Relaxed surfaces of BaTiWO6 (Pmc21)

Miller indices refer to the conventional cell with roughly a = 3.8 Å, b = 6.1 Å, c = 10.2 Å. A slab's termination, or an adsorbate's site, needn't be the most stable one. Unless it was free, the lattice is the bulk crystal's, which may come from another functional.

A (110) slab (8 Ba, 48 O, 8 Ti and 8 W atoms), relaxed in r2SCAN+rVV10 with the first 26 atoms held:
72
Lattice="7.1542 0 0 0 10.178 0 0 0 28.362" pbc="T T F"
Ti 1.005 3.668 11.897
O 4.737 1.569 11.995
O 1.272 8.253 12.066
O 1.762 5.564 12.375
O 2.373 0.475 12.76
O 2.864 3.165 13.069
O 6.553 6.658 13.14
Ti 3.131 8.757 13.237
Ba 6.956 0.111 13.394
W 3.628 1.611 13.551
O 0.24 3.528 13.67
O 4.054 7.161 13.82
O 4.352 9.887 14.007
O 4.903 4.798 14.355
O 5.201 2.072 14.542
O 1.861 8.617 14.692
W 5.627 6.7 14.811
Ba 2.299 5.2 14.968
Ti 6.124 3.668 15.125
O 2.702 1.569 15.222
O 6.392 8.253 15.293
O 6.882 5.564 15.602
O 0.339 0.475 15.987
O 0.829 3.165 16.296
O 4.518 6.658 16.367
Ti 1.096 8.757 16.465
O 2.173 7.207 6.966
O 2.765 2.162 8.061
Ba 6.591 4.285 8.234
O 1.822 4.855 8.239
W 2.757 6.548 8.437
O 4.193 5.283 8.5
O 6.86 1.687 8.808
Ti 3.083 3.569 8.916
O 4.025 7.866 8.863
O 4.504 0.303 9.514
O 4.87 3.072 9.808
Ba 1.932 0.444 9.937
O 1.644 6.884 9.893
W 5.782 1.486 10.214
Ti 5.049 8.721 10.199
O 6.176 7.191 10.548
O 2.296 3.361 10.565
O 6.505 9.868 10.734
O 7.044 4.818 10.956
O 0.072 2.087 11.38
O 3.881 8.577 11.496
W 0.534 6.721 11.567
Ba 4.468 5.061 11.746
Ba 4.787 10.15 16.616
W 1.568 1.632 16.795
O 5.375 3.488 16.866
O 2.029 7.176 16.982
O 2.212 9.907 17.406
O 2.75 4.779 17.628
O 3.079 2.102 17.814
O 6.96 8.45 17.797
W 3.474 6.575 18.148
Ti 4.206 3.632 18.163
Ba 0.169 5.533 18.425
O 0.457 1.795 18.469
O 4.386 8.161 18.554
O 4.751 5.392 18.848
Ti 6.173 8.658 19.446
O 5.231 2.777 19.499
O 2.395 6.776 19.554
O 5.063 0.194 19.862
W 6.498 1.459 19.925
Ba 2.664 9.374 20.128
O 0.279 9.944 20.123
O 6.49 7.251 20.301
O 7.082 2.118 21.396

A (010) slab (4 Ba, 24 O, 4 Ti and 4 W atoms), relaxed in r2SCAN+rVV10 with the first 14 atoms held:
36
Lattice="3.8152 0 0 0 10.178 0 0 0 27.1822" pbc="T T F"
O 0 3.52 11.638
W 1.908 3.478 11.747
Ba 0 10.067 12.115
Ti 1.908 6.51 12.334
O 0 6.65 12.633
O 1.908 1.924 12.65
O 1.908 4.614 13.23
O 1.908 9.703 13.952
O 0 1.561 14.549
O 1.908 7.013 14.532
Ti 1.908 1.421 14.848
Ba 0 4.978 15.067
W 1.908 8.567 15.435
O 0 8.609 15.544
O 1.908 9.73 7.944
O 0 1.697 8.453
O 1.908 6.909 8.533
Ti 1.908 1.326 8.836
Ba 0 4.978 9.171
W 1.908 8.513 9.307
O 0 8.575 9.497
O 1.908 3.065 9.881
O 1.908 0.318 10.291
O 1.908 5.368 10.876
O 1.908 8.069 11.228
O 1.908 2.98 15.954
O 1.908 0.279 16.306
O 1.908 5.407 16.891
O 1.908 8.154 17.301
O 0 3.486 17.685
W 1.908 3.424 17.875
Ba 0 10.067 18.011
Ti 1.908 6.415 18.346
O 1.908 1.82 18.649
O 0 6.786 18.729
O 1.908 4.641 19.238
